Relaxed point defects in In3GeCdN5 (P21)

Each is one defect in a periodic cell, named by the atoms that it adds and removes. Nearby atoms may have rearranged, and its site needn't be the most stable one. Unless it was free, the lattice is the bulk crystal's, which may come from another functional.

One N vacancy (Cd8Ge8In24N39, charge +3), relaxed in r2SCAN:
79
Lattice="7.0125 -5.6111 -0.0002 7.0125 5.6111 -0.0002 -1.7525 0 14.8222" pbc="T T T"
In 3.467 -2.798 1.017
In 7.023 -2.778 0.976
N 6.737 -0.665 0.98
N 3.703 -0.634 1.006
In 3.41 2.366 1.005
In 7.006 2.771 1.013
N 6.715 4.919 0.982
N 5.25 -3.719 1.796
N 5.261 1.857 1.816
Ge 5.243 -0.033 1.918
Cd 1.74 -0.09 1.989
Cd 8.5 0.062 2.085
Ge 12.598 0.145 2.124
N 8.703 -3.39 2.177
N 8.764 2.252 2.167
N 5.265 -0.546 3.717
N 12.28 -0.56 3.761
Cd 5.246 -2.795 3.939
Cd 5.258 2.751 3.911
Ge 8.761 -2.83 3.988
N 1.725 -0.956 4.016
N 8.771 -0.956 3.986
Ge 8.76 2.788 3.996
N 7.205 -3.481 4.826
In 3.483 -0.025 4.835
N 3.294 2.133 4.825
N 7.214 2.12 4.827
N 10.31 2.142 4.838
In 7.02 -0.035 4.9
In 10.476 -0.002 4.86
In 0.061 -0.022 4.962
In 3.474 -2.824 6.916
In 7.039 -2.826 6.901
N 3.519 -0.68 6.852
N 7.008 -0.677 6.935
N 10.536 -0.686 6.86
In 3.48 2.778 6.903
In 7.045 2.768 6.896
N 7.008 4.92 6.97
N 5.272 -3.488 7.888
In 5.232 -0.023 7.934
In 8.799 -0.027 7.943
In 12.245 -0.026 7.949
N 5.273 2.125 7.887
In 1.795 -0.023 7.95
N 1.738 2.123 7.966
N 8.751 2.116 7.977
In 5.252 -2.858 9.953
In 8.801 -2.852 10.001
N 1.965 -0.696 9.995
N 5.061 -0.704 9.978
N 8.974 -0.692 10.004
In 5.263 2.75 9.954
In 8.792 2.759 10.01
N 5.081 4.908 9.993
N 3.529 -3.786 10.81
Ge 3.518 -0.033 10.825
Ge 10.547 -0.037 10.809
N 3.534 1.83 10.797
Cd 6.986 -0.061 10.892
Cd 0.015 -0.038 10.926
N 7.015 -3.364 11.108
N 7.017 2.214 11.125
N 3.529 -0.592 12.625
N 10.546 -0.604 12.634
Cd 3.556 -2.828 12.826
Cd 3.532 2.75 12.829
Ge 7.017 -2.84 12.903
Ge 6.989 2.797 12.908
N -0.011 -0.954 13.036
N 7.012 -0.966 13.084
In 8.751 0.101 13.427
In 1.787 -0.077 13.717
N 5.503 -3.486 13.803
In 5.231 0.005 13.76
In 12.265 0 13.752
N 1.554 2.113 13.757
N 5.485 2.137 13.812
N 8.556 2.164 13.8

One N vacancy (Cd8Ge8In24N39, charge +1), relaxed in r2SCAN:
79
Lattice="7.0125 -5.6111 -0.0002 7.0125 5.6111 -0.0002 -1.7525 0 14.8222" pbc="T T T"
In 3.484 -2.849 1.017
In 7.003 -2.838 1.007
N 3.741 -0.69 1.03
In 3.509 2.771 0.999
In 7.031 2.767 1.024
N 6.778 4.924 1.029
N 6.831 -0.679 1.065
N 10.703 -0.681 1.068
N 5.254 -3.766 1.793
N 5.258 1.846 1.789
Cd 1.751 -0.047 1.928
Ge 5.274 -0.023 1.903
Ge 12.262 -0.025 1.906
Cd 8.764 -0.068 2.087
N 8.764 -3.339 2.171
N 8.764 2.213 2.192
N 5.303 -0.543 3.725
N 12.228 -0.55 3.727
Cd 5.224 -2.833 3.858
Cd 5.276 2.774 3.856
Ge 8.758 -2.932 3.968
N 1.734 -0.916 4.008
Ge 8.759 2.819 3.968
N 7.202 -3.452 4.829
In 3.508 -0.027 4.813
In 7.126 -0.037 4.796
In 10.388 -0.033 4.757
N 7.225 2.136 4.82
N 10.29 2.143 4.832
N 3.3 2.168 4.838
In -0.022 -0.035 4.86
N 3.522 -0.66 6.839
N 10.502 -0.659 6.796
In 3.467 -2.815 6.898
In 7.035 -2.807 6.901
N 7.023 -0.65 6.87
In 3.469 2.804 6.921
In 7.037 2.793 6.878
N 6.99 4.955 6.921
N 5.263 -3.465 7.885
In 1.781 -0.019 7.936
In 5.244 -0.011 7.92
In 8.791 -0.002 7.939
In 12.223 -0.01 7.922
N 5.271 2.146 7.884
N 1.729 2.133 7.973
N 8.741 2.146 7.974
In 5.247 -2.846 9.97
In 8.787 -2.848 10.025
N 1.967 -0.682 9.988
N 5.071 -0.685 9.967
N 8.972 -0.688 9.979
In 5.253 2.768 9.969
In 8.787 2.772 10.024
N 5.051 4.927 9.97
N 3.522 -3.777 10.804
Ge 3.525 -0.032 10.845
Ge 10.518 -0.033 10.849
N 3.529 1.836 10.802
Cd 0 -0.054 10.953
Cd 7.017 -0.052 10.962
N 7.003 -3.383 11.112
N 7.006 2.231 11.113
N 3.525 -0.595 12.648
N 10.511 -0.597 12.65
Cd 3.512 -2.865 12.86
Ge 7.01 -2.845 12.922
Cd 3.519 2.744 12.86
Ge 7.01 2.767 12.924
N 0.003 -0.972 13.042
N 7.017 -0.976 13.043
N 5.485 -3.507 13.806
In 1.779 -0.048 13.782
In 5.261 -0.041 13.807
In 8.775 -0.043 13.807
In 12.255 -0.046 13.786
N 1.532 2.104 13.793
N 5.486 2.109 13.809
N 8.545 2.109 13.798

One N vacancy (Cd8Ge8In24N39, charge -1), loosely relaxed in r2SCAN:
79
Lattice="7.0125 -5.6111 -0.0002 7.0125 5.6111 -0.0002 -1.7525 0 14.8222" pbc="T T T"
In 3.49 -2.858 1.014
In 7.03 -2.852 1.028
N 3.705 -0.704 0.987
N 6.775 -0.703 0.993
N 10.739 -0.697 1.023
In 3.494 2.764 1
In 7.028 2.754 1.021
N 6.793 4.905 1.051
N 5.258 -3.793 1.77
N 5.254 1.832 1.759
Cd 8.744 -0.056 1.943
Ge 12.265 -0.053 1.915
Ge 5.237 -0.041 1.853
Cd 1.759 -0.084 1.993
N 8.782 -3.421 2.144
N 8.766 2.207 2.175
N 5.203 -0.591 3.638
N 12.252 -0.6 3.732
Cd 5.246 -2.861 3.844
Ge 8.783 -2.857 3.936
Cd 5.278 2.708 3.866
N 8.752 -0.987 3.979
Ge 8.76 2.718 3.99
N 1.735 -1.016 4.064
N 7.23 -3.538 4.755
In 0.004 -0.048 4.847
In 3.501 -0.047 4.837
N 7.218 2.005 4.847
N 3.302 2.122 4.837
In 6.947 -0.212 4.892
In 10.463 -0.049 4.85
N 10.322 2.113 4.852
In 6.983 -2.657 6.742
In 3.481 -2.77 6.899
N 3.61 -0.601 6.911
N 10.428 -0.63 6.925
In 3.457 2.814 6.894
In 7.051 2.819 6.857
N 6.984 4.964 6.926
N 5.297 -3.416 7.866
N 8.663 -3.391 7.914
In 12.219 0.033 7.932
In 1.782 0.05 7.906
N 5.275 2.163 7.86
In 5.441 -0.008 7.982
N 8.76 2.188 7.966
In 8.627 0.015 8.067
In 5.259 2.78 9.945
In 5.261 -2.821 9.959
In 8.778 -2.819 9.99
N 5.059 -0.68 10.03
N 1.951 -0.643 9.959
In 8.8 2.802 10.008
N 5.081 4.945 9.975
N 9.012 -0.688 10.09
N 3.537 -3.76 10.798
Ge 3.503 -0.016 10.834
N 3.521 1.855 10.774
Ge 10.563 -0.021 10.878
Cd 0.007 -0.036 10.953
Cd 7.027 -0.032 10.967
N 7.01 -3.373 11.104
N 7.014 2.256 11.099
N 3.496 -0.582 12.634
N 10.557 -0.575 12.679
Cd 3.522 2.764 12.841
Cd 3.521 -2.853 12.861
Ge 7.015 -2.835 12.913
Ge 7.012 2.775 12.914
N -0.003 -0.966 13.032
N 7.023 -0.967 13.046
N 5.493 -3.495 13.802
In 1.764 -0.034 13.776
In 5.243 -0.045 13.774
In 8.796 -0.043 13.794
In 12.277 -0.034 13.832
N 1.542 2.12 13.771
N 5.488 2.108 13.792
N 8.546 2.11 13.783

One N vacancy (Cd8Ge8In24N39, charge +2, atomic moments summing to 0.6 μB), loosely relaxed in r2SCAN:
79
Lattice="7.0125 -5.6111 -0.0002 7.0125 5.6111 -0.0002 -1.7525 0 14.8222" pbc="T T T"
In 3.482 -2.803 1.019
In 7.024 -2.8 0.988
N 3.724 -0.667 1.009
N 6.757 -0.665 0.992
In 3.461 2.694 0.995
In 7.036 2.751 1.02
N 6.78 4.912 1.003
N 5.256 -3.746 1.789
N 5.247 1.875 1.781
Ge 5.243 -0.011 1.897
Cd 1.783 -0.026 1.963
Cd 8.654 -0.017 1.989
Ge 12.475 0.061 2.022
N 8.75 -3.359 2.163
N 8.784 2.21 2.168
N 12.27 -0.567 3.736
N 5.266 -0.541 3.699
Cd 5.25 -2.809 3.905
Cd 5.256 2.748 3.889
Ge 8.767 -2.822 3.979
N 1.732 -0.956 3.991
N 8.77 -0.948 3.982
Ge 8.765 2.783 3.978
N 7.209 -3.48 4.817
In 3.486 -0.028 4.82
In 10.484 -0.005 4.846
N 3.294 2.132 4.831
N 7.216 2.128 4.823
N 10.315 2.146 4.838
In 0.046 -0.027 4.907
In 7.024 -0.029 4.867
N 3.521 -0.67 6.849
In 3.472 -2.818 6.912
In 7.034 -2.821 6.889
N 7.003 -0.668 6.92
N 10.535 -0.677 6.858
In 3.476 2.784 6.902
In 7.039 2.78 6.886
N 6.996 4.937 6.944
N 5.269 -3.479 7.891
In 1.786 -0.017 7.936
In 5.235 -0.017 7.941
In 8.795 -0.022 7.938
N 5.272 2.136 7.893
In 12.24 -0.021 7.961
N 1.732 2.13 7.965
N 8.745 2.125 7.972
In 5.244 -2.853 9.964
In 8.789 -2.851 10.006
N 1.959 -0.689 9.983
N 5.066 -0.694 9.99
N 8.968 -0.693 9.996
In 5.252 2.761 9.966
In 8.785 2.766 10.01
N 5.058 4.919 10.014
N 3.518 -3.778 10.81
Ge 3.51 -0.036 10.834
Ge 10.513 -0.03 10.848
N 3.524 1.83 10.8
Cd 7.013 -0.046 10.933
Cd 0.011 -0.057 10.95
N 7.006 -3.381 11.106
N 7.011 2.226 11.119
N 3.498 -0.604 12.632
N 10.513 -0.594 12.668
Cd 3.527 2.751 12.836
Cd 3.51 -2.863 12.851
Ge 7.001 -2.848 12.904
Ge 7.005 2.764 12.92
N 0.011 -0.977 13.053
N 7 -0.973 13.051
In 8.753 -0.029 13.723
N 5.485 -3.5 13.8
In 1.779 -0.035 13.768
In 5.218 -0.021 13.759
In 12.27 -0.029 13.761
N 1.537 2.131 13.776
N 5.481 2.118 13.805
N 8.544 2.1 13.819

One Cd vacancy (Cd7Ge8In24N40, charge -2), loosely relaxed in r2SCAN:
79
Lattice="7.0125 -5.6111 -0.0002 7.0125 5.6111 -0.0002 -1.7525 0 14.8222" pbc="T T T"
In 3.495 -2.859 1.003
In 7.031 -2.805 0.989
N 3.728 -0.701 1.042
N 6.771 -0.657 0.982
N 10.764 -0.655 0.989
In 3.493 2.807 0.983
In 7.026 2.755 1.011
N 6.794 4.912 1.034
N 5.276 -3.753 1.79
N 5.245 1.858 1.791
Cd 1.752 -0.025 1.931
Ge 5.261 -0.017 1.888
Cd 8.766 -0.048 1.889
Ge 12.281 -0.017 1.887
N 8.77 -3.362 2.164
N 8.769 2.228 2.176
N 5.268 -0.537 3.713
N 12.274 -0.539 3.711
Cd 5.254 -2.822 3.859
Cd 5.248 2.787 3.863
Ge 8.763 -2.803 3.961
N 1.74 -0.936 4.005
N 8.753 -0.93 3.988
Ge 8.764 2.803 3.967
N 7.214 -3.461 4.822
In 3.487 -0.007 4.821
In 10.496 -0.005 4.816
N 3.29 2.157 4.843
N 7.212 2.152 4.828
N 10.309 2.159 4.844
In 0.011 -0.013 4.859
In 7.03 -0.011 4.861
N 10.538 -0.652 6.842
N 3.533 -0.649 6.847
In 3.488 -2.801 6.923
In 7.04 -2.812 6.887
N 7.002 -0.651 6.919
N -0.011 -0.645 6.92
In 3.47 2.806 6.924
In 7.039 2.807 6.892
N 5.283 -3.466 7.904
N 5.273 2.145 7.885
N 8.738 -3.473 7.981
In 1.789 -0.016 7.959
In 5.252 -0.016 8
In 8.785 -0.015 7.978
In 12.246 -0.015 7.972
N 8.75 2.14 7.958
N 9.055 -0.69 9.948
In 5.281 -2.773 10.007
In 8.756 -2.772 10.041
N 1.926 -0.725 9.981
N 4.995 -0.689 9.966
In 5.272 2.694 10.006
In 8.765 2.69 10.041
N 5.106 4.889 9.989
N 3.562 -3.792 10.787
Ge 3.49 -0.056 10.815
Ge 10.55 -0.057 10.815
N 3.482 1.821 10.787
Cd 0.013 -0.081 10.976
N 7.011 -3.419 11.134
N 7.008 2.299 11.125
N 3.491 -0.612 12.628
N 10.536 -0.614 12.627
Cd 3.524 -2.877 12.842
Cd 3.507 2.731 12.844
Ge 7.013 -2.856 12.94
Ge 7.013 2.77 12.9
N 0.004 -0.969 13.093
N 7.016 -1.06 13.227
In 5.281 -0.04 13.674
In 8.751 -0.041 13.678
N 5.476 -3.542 13.808
In 1.784 -0.063 13.799
In 12.247 -0.063 13.794
N 1.544 2.07 13.801
N 5.484 2.11 13.8
N 8.55 2.111 13.788

One Cd vacancy (Cd7Ge8In24N40, charge -1, atomic moments summing to 0.7 μB), loosely relaxed in r2SCAN:
79
Lattice="7.0125 -5.6111 -0.0002 7.0125 5.6111 -0.0002 -1.7525 0 14.8222" pbc="T T T"
In 3.495 -2.863 1.017
In 7.03 -2.816 1.005
N 3.728 -0.708 1.042
N 6.775 -0.669 0.981
N 10.756 -0.67 0.999
In 7.025 2.747 1.022
In 3.489 2.793 1.003
N 6.79 4.902 1.034
N 5.272 -3.766 1.784
N 5.246 1.845 1.786
Cd 8.76 -0.061 1.905
Cd 1.75 -0.04 1.941
Ge 5.265 -0.028 1.888
Ge 12.277 -0.028 1.89
N 8.766 -3.38 2.167
N 8.767 2.215 2.176
N 5.267 -0.551 3.709
N 12.276 -0.553 3.71
Cd 5.256 -2.833 3.855
Cd 5.249 2.775 3.86
Ge 8.762 -2.816 3.962
N 1.739 -0.951 4.01
N 8.751 -0.947 3.996
Ge 8.765 2.791 3.967
N 7.213 -3.472 4.826
In 0.013 -0.021 4.849
In 3.487 -0.016 4.807
In 7.028 -0.02 4.847
In 10.496 -0.015 4.802
N 3.291 2.145 4.842
N 7.212 2.141 4.827
N 10.312 2.146 4.841
N 3.533 -0.646 6.844
N 10.542 -0.647 6.841
In 3.492 -2.797 6.906
In 7.04 -2.809 6.881
N -0.01 -0.642 6.924
N 7.002 -0.649 6.918
In 3.468 2.812 6.906
In 7.041 2.812 6.878
N 5.282 -3.455 7.912
In 1.792 -0.004 7.941
In 8.787 -0.001 7.937
N 5.272 2.151 7.878
N 8.742 -3.46 7.986
In 5.251 -0.009 7.979
In 12.249 -0.002 7.959
N 8.752 2.146 7.958
N 9.12 -0.72 9.912
In 5.285 -2.781 10.008
In 8.744 -2.81 10.047
N 1.934 -0.699 9.976
N 4.983 -0.689 9.957
In 5.233 2.71 9.973
In 8.807 2.736 10.015
N 5.081 4.894 9.983
N 3.555 -3.777 10.802
Ge 3.49 -0.043 10.831
N 3.487 1.83 10.803
Ge 10.564 -0.032 10.851
Cd 0.009 -0.103 10.984
N 7.004 -3.431 11.137
N 7.011 2.432 11.103
N 3.489 -0.603 12.632
N 10.53 -0.605 12.64
Cd 3.521 -2.865 12.864
Ge 7.012 -2.852 12.943
Cd 3.505 2.738 12.862
Ge 7.012 2.781 12.936
N 0.003 -0.966 13.105
N 7.019 -1.043 13.169
In 5.277 -0.049 13.695
In 8.753 -0.048 13.717
N 5.476 -3.531 13.808
In 1.787 -0.053 13.815
In 12.244 -0.053 13.811
N 1.541 2.081 13.804
N 5.484 2.104 13.795
N 8.546 2.107 13.788

One Ge vacancy (Cd8Ge7In24N40, charge -4), relaxed in r2SCAN:
79
Lattice="7.0125 -5.6111 -0.0002 7.0125 5.6111 -0.0002 -1.7525 0 14.8222" pbc="T T T"
In 3.495 -2.843 1.015
In 7.028 -2.84 1.021
N 3.739 -0.687 1.027
N 6.779 -0.684 1.031
In 3.504 2.812 0.989
In 7.02 2.811 0.999
N 10.722 -0.656 1.081
N 6.814 4.954 1.075
N 5.261 -3.749 1.817
N 5.259 1.863 1.787
Cd 1.771 -0.015 1.93
Ge 5.257 -0.01 1.893
Cd 8.751 -0.014 1.93
Ge 12.277 -0.017 1.908
N 8.784 -3.36 2.169
N 8.758 2.251 2.173
N 5.25 -0.529 3.706
N 12.275 -0.534 3.726
Cd 5.253 -2.81 3.885
Cd 5.251 2.799 3.861
Ge 8.768 -2.8 3.96
N 1.764 -0.93 3.995
N 8.749 -0.931 3.995
Ge 8.764 2.813 3.965
N 7.219 -3.453 4.809
In 0.027 -0.002 4.835
In 3.487 -0.002 4.846
In 7.021 0.003 4.837
In 10.493 -0.007 4.819
N 3.298 2.161 4.834
N 7.21 2.162 4.81
N 10.305 2.156 4.836
N 10.531 -0.641 6.834
In 3.47 -2.82 6.93
In 7.057 -2.792 6.892
N 3.519 -0.671 6.858
N -0.019 -0.634 6.858
N 6.981 -0.644 6.852
In 3.47 2.817 6.923
In 7.008 2.83 6.887
N 5.258 2.097 7.843
N 5.287 -3.443 7.868
N 1.739 2.09 7.936
N 8.715 2.166 7.946
In 1.75 -0.047 7.956
In 5.254 -0.044 7.967
In 8.782 0 7.971
In 12.237 0 7.998
N 8.709 -0.753 9.859
N 5.337 4.842 9.875
In 5.216 -2.887 10.03
In 8.791 -2.795 10.011
N 1.963 -0.686 9.985
N 5.067 -0.68 9.992
In 5.261 2.802 9.97
In 8.828 2.716 10.063
N 3.527 -3.745 10.805
Ge 3.512 -0.05 10.827
N 3.525 1.816 10.77
Cd 0.007 -0.064 10.974
Cd 7.028 -0.065 10.975
N 7.025 -3.406 11.151
N 7.005 2.2 11.155
N 3.508 -0.582 12.651
Cd 3.517 -2.93 12.786
N 10.517 -0.714 12.824
Cd 3.519 2.757 12.816
Ge 7.011 -2.861 12.937
Ge 7.017 2.751 12.937
N 0.004 -0.994 13.108
N 7.015 -0.995 13.11
In 12.211 -0.05 13.745
N 5.489 -3.506 13.838
In 1.774 -0.055 13.775
In 5.244 -0.056 13.776
In 8.831 -0.048 13.751
N 1.518 2.076 13.824
N 5.506 2.073 13.834
N 8.547 2.109 13.831

One Ge vacancy (Cd8Ge7In24N40, charge -3, atomic moments summing to 0.7 μB), relaxed in r2SCAN:
79
Lattice="7.0125 -5.6111 -0.0002 7.0125 5.6111 -0.0002 -1.7525 0 14.8222" pbc="T T T"
In 3.489 -2.847 1.026
In 7.034 -2.844 1.032
N 3.738 -0.692 1.023
N 6.779 -0.69 1.027
In 3.505 2.798 0.998
In 7.02 2.797 1.01
N 10.725 -0.67 1.078
N 6.812 4.94 1.072
N 5.261 -3.758 1.808
N 5.259 1.852 1.79
Cd 1.769 -0.03 1.933
Ge 5.256 -0.021 1.893
Cd 8.753 -0.028 1.932
Ge 12.277 -0.025 1.907
N 8.785 -3.376 2.171
N 8.758 2.235 2.176
N 5.248 -0.546 3.704
N 12.277 -0.545 3.724
Cd 5.254 -2.826 3.88
Cd 5.25 2.788 3.863
Ge 8.77 -2.813 3.962
N 1.766 -0.946 3.996
N 8.748 -0.945 3.997
Ge 8.765 2.798 3.967
N 7.22 -3.469 4.809
In 0.031 -0.019 4.831
In 3.488 -0.015 4.842
In 7.017 -0.015 4.831
In 10.494 -0.02 4.812
N 3.299 2.145 4.837
N 7.21 2.144 4.81
N 10.307 2.143 4.84
N 10.531 -0.666 6.824
In 3.472 -2.814 6.918
In 7.062 -2.807 6.878
N 3.52 -0.668 6.865
N 6.968 -0.659 6.852
In 3.47 2.792 6.919
In 7.007 2.81 6.875
N 7.009 4.958 6.858
N 5.286 -3.466 7.854
In 8.776 -0.031 7.939
N 5.263 2.106 7.874
N 8.722 2.141 7.932
In 1.754 -0.043 7.962
In 5.251 -0.039 7.974
In 12.247 -0.03 7.962
N 1.734 2.097 7.964
N 8.75 -0.685 9.876
N 5.293 4.921 9.894
In 5.332 -2.902 9.959
In 8.819 -2.745 10.021
N 1.976 -0.734 9.987
N 5.056 -0.728 9.993
In 8.712 2.7 10.006
In 5.224 2.86 9.981
N 3.528 -3.47 10.836
Ge 3.513 -0.067 10.834
N 3.525 1.805 10.779
Cd 0.023 -0.068 10.971
Cd 7.012 -0.069 10.971
N 7.054 -3.404 11.15
N 6.968 2.203 11.155
N 3.508 -0.601 12.654
N 10.518 -0.622 12.755
Cd 3.517 2.822 12.81
Cd 3.516 -2.901 12.925
Ge 7.016 -2.851 12.941
Ge 7.008 2.76 12.943
N 0.008 -0.986 13.096
N 7.01 -0.986 13.098
N 5.503 -3.511 13.842
In 8.827 -0.058 13.764
In 12.215 -0.06 13.759
In 1.774 -0.042 13.781
In 5.244 -0.043 13.783
N 1.534 2.092 13.813
N 5.486 2.09 13.825
N 8.53 2.103 13.834

One In vacancy (Cd8Ge8In23N40, charge -3), loosely relaxed in r2SCAN:
79
Lattice="7.0125 -5.6111 -0.0002 7.0125 5.6111 -0.0002 -1.7525 0 14.8222" pbc="T T T"
In 7.026 2.837 0.945
In 7.028 -2.958 0.975
In 3.504 -2.867 0.998
N 3.742 -0.708 1.042
In 3.501 2.74 0.993
N 6.788 -0.749 1.057
N 10.734 -0.716 1.063
N 6.779 4.893 1.156
N 5.245 -3.788 1.839
Cd 1.715 -0.066 1.84
N 5.279 1.828 1.782
Cd 8.752 -0.052 1.908
Ge 12.288 -0.064 1.923
Ge 5.274 -0.042 1.889
N 8.784 -3.396 2.186
N 8.765 2.217 2.167
N 5.25 -0.543 3.73
N 12.231 -0.546 3.784
Cd 5.253 2.793 3.819
Cd 5.249 -2.825 3.853
Ge 8.756 2.81 3.943
Ge 8.762 -2.811 3.956
N 1.739 -0.935 4.011
N 8.734 -0.941 4.018
N 7.214 -3.463 4.833
In 0.004 -0.013 4.825
In 3.468 0.004 4.801
In 7.011 -0.002 4.836
In 10.466 0.009 4.815
N 3.296 2.162 4.847
N 7.208 2.155 4.824
N 10.292 2.168 4.849
N 10.52 -0.632 6.85
In 3.466 -2.776 6.899
In 7.04 -2.786 6.874
N -0.02 -0.62 6.917
N 3.506 -0.624 6.857
N 6.979 -0.625 6.91
In 3.467 2.828 6.9
In 7.027 2.836 6.863
N 5.269 -3.43 7.879
In 8.777 0.033 7.916
In 12.236 0.02 7.942
N 5.268 2.173 7.885
N 8.74 -3.451 7.965
In 1.761 0.01 7.97
In 5.222 0.015 7.959
N 8.729 2.188 7.962
N 8.939 -0.692 9.9
N 5.042 4.939 9.944
In 5.25 -2.845 9.994
In 8.788 -2.842 10.038
N 5.05 -0.687 9.978
N 1.917 -0.64 10.014
In 5.26 2.792 9.993
In 8.769 2.817 10.035
N 3.497 -3.783 10.735
Ge 10.483 -0.055 10.839
N 3.534 1.834 10.784
Ge 3.501 -0.032 10.87
Cd 7.036 -0.059 10.976
N 7.012 -3.367 11.111
N 7.011 2.2 11.095
Cd -0.166 -0.039 11.204
N 10.499 -0.652 12.545
N 3.531 -0.627 12.639
Cd 3.584 -2.989 12.877
Ge 7.066 2.743 12.942
Cd 3.624 2.802 12.887
Ge 7.032 -2.816 12.95
N 7.105 -0.935 13.027
N 0.061 -1.062 13.098
N 5.516 -3.356 13.785
In 1.754 -0.077 13.778
In 5.284 -0.141 13.804
In 8.931 -0.09 13.792
N 5.544 2.007 13.803
N 8.603 2.043 13.803
N 1.587 2.098 13.772

One In vacancy (Cd8Ge8In23N40, charge -2, atomic moments summing to 0.7 μB), loosely relaxed in r2SCAN:
79
Lattice="7.0125 -5.6111 -0.0002 7.0125 5.6111 -0.0002 -1.7525 0 14.8222" pbc="T T T"
In 3.487 -2.855 1.015
N 3.744 -0.702 1.035
N 6.788 -0.742 1.035
In 3.51 2.75 1.009
In 7.028 2.867 0.957
In 7.024 -2.917 1.069
N 10.738 -0.71 1.065
N 6.792 4.931 1.127
N 5.239 -3.78 1.826
N 5.288 1.83 1.766
Cd 1.726 -0.07 1.864
Ge 12.299 -0.056 1.917
Ge 5.272 -0.038 1.89
Cd 8.755 -0.046 1.923
N 8.791 -3.398 2.183
N 8.754 2.216 2.165
N 5.254 -0.554 3.718
N 12.234 -0.548 3.767
Cd 5.258 2.787 3.822
Cd 5.238 -2.834 3.872
Ge 8.754 2.798 3.948
Ge 8.766 -2.822 3.965
N 8.735 -0.954 4.013
N 1.741 -0.948 4.012
N 7.213 -3.475 4.825
In 0.006 -0.026 4.827
In 3.473 -0.011 4.8
In 7.012 -0.013 4.834
In 10.469 -0.007 4.815
N 3.302 2.148 4.841
N 7.206 2.143 4.822
N 10.289 2.151 4.849
In 3.466 -2.786 6.897
In 7.039 -2.798 6.87
N -0.016 -0.632 6.919
N 3.517 -0.636 6.853
N 6.975 -0.639 6.904
N 10.52 -0.645 6.852
In 3.472 2.816 6.895
In 7.029 2.824 6.862
N 5.269 -3.446 7.885
In 8.77 0.02 7.908
In 12.238 0.003 7.945
N 5.271 2.165 7.89
N 8.742 -3.463 7.962
In 1.771 -0.002 7.957
In 5.226 0.007 7.959
N 8.731 2.175 7.966
N 8.944 -0.684 9.906
In 5.243 -2.845 9.981
In 8.81 -2.838 10.02
N 1.928 -0.653 10.003
N 5.06 -0.69 9.988
In 5.253 2.779 9.992
In 8.764 2.805 10.031
N 5.029 4.93 9.96
N 3.503 -3.786 10.755
N 3.532 1.824 10.804
Ge 10.479 -0.058 10.858
Ge 3.502 -0.043 10.864
Cd 7.037 -0.067 10.978
N 7.022 -3.377 11.097
Cd -0.13 -0.061 11.135
N 7.005 2.194 11.112
N 3.541 -0.635 12.643
N 10.449 -0.647 12.563
Cd 3.501 -2.952 12.847
Ge 7.117 -2.829 12.898
Cd 3.631 2.825 12.883
Ge 7.054 2.781 12.94
N 0.071 -1.023 13.056
N 7.07 -0.97 13.06
N 5.507 -3.209 13.785
In 1.761 -0.09 13.779
In 5.268 -0.082 13.801
In 8.914 -0.076 13.815
N 5.54 2.046 13.807
N 1.59 2.081 13.787
N 8.571 2.052 13.818

One interstitial N atom (Cd8Ge8In24N41, charge +1, atomic moments summing to 1.4 μB), loosely relaxed in r2SCAN:
81
Lattice="7.0125 -5.6111 -0.0002 7.0125 5.6111 -0.0002 -1.7525 0 14.8222" pbc="T T T"
In 6.967 -2.808 0.934
In 3.468 -2.82 1.017
N 3.714 -0.669 1.039
N 6.778 -0.663 1
N 10.731 -0.683 1.033
In 3.468 2.786 1.02
In 7.039 2.781 0.97
N 6.777 4.929 0.999
N 5.241 -3.754 1.74
N 5.25 1.858 1.756
Cd 1.725 -0.045 1.941
Ge 5.257 -0.013 1.882
Cd 8.753 -0.039 1.934
Ge 12.27 -0.005 1.87
N 8.68 -3.375 2.093
N 8.751 2.212 2.169
N 5.301 -0.566 3.693
N 12.298 -0.503 3.696
Cd 5.588 2.892 3.683
Cd 5.21 -2.878 3.809
Ge 8.526 -2.784 3.83
N 1.708 -0.997 3.998
N 8.752 -0.97 4.021
Ge 8.787 2.745 3.968
N 2.982 1.855 4.651
N 7.122 -3.454 4.828
In 3.519 -0.29 4.79
In 10.522 -0.076 4.837
In 0.027 -0.002 4.866
In 7.026 -0.019 4.874
N 7.276 2.109 4.87
N 10.328 2.116 4.851
N 3.942 2.535 5.181
In 3.511 -2.833 6.919
In 7.075 -2.765 6.881
N 3.564 -0.663 6.862
N 0.007 -0.615 6.932
N 7.02 -0.619 6.943
N 10.562 -0.546 6.923
In 7.058 2.838 6.889
In 3.579 2.97 7.278
N 5.324 -3.407 7.916
In 1.821 0.012 7.922
N 8.773 -3.443 7.978
In 5.257 0.018 7.975
In 8.786 0.065 7.967
In 12.309 0.067 8.005
N 5.379 2.17 8.023
N 8.764 2.201 7.983
In 5.254 -2.798 9.998
N 8.987 -0.665 9.986
N 1.975 -0.636 9.977
N 5.07 -0.648 10.012
In 8.806 2.821 10.024
N 5.076 4.951 10.018
In 8.781 -2.818 10.051
In 5.301 2.799 10.084
N 3.529 -3.752 10.792
N 3.53 1.87 10.814
Ge 3.516 0.004 10.86
Ge 10.528 -0.005 10.858
Cd 0.028 -0.015 10.978
Cd 7.039 -0.026 10.972
N 7.01 -3.353 11.116
N 7.062 2.249 11.142
N 3.497 -0.571 12.649
N 10.509 -0.571 12.648
Cd 3.493 -2.838 12.851
Ge 7.01 -2.819 12.924
Cd 3.496 2.778 12.882
Ge 7.033 2.792 12.938
N 7.016 -0.954 13.047
N 0.011 -0.953 13.05
N 5.47 -3.492 13.754
In 1.77 -0.018 13.805
In 5.243 -0.018 13.77
In 8.781 -0.025 13.803
In 12.257 -0.026 13.771
N 1.521 2.129 13.803
N 5.488 2.125 13.775
N 8.55 2.126 13.809
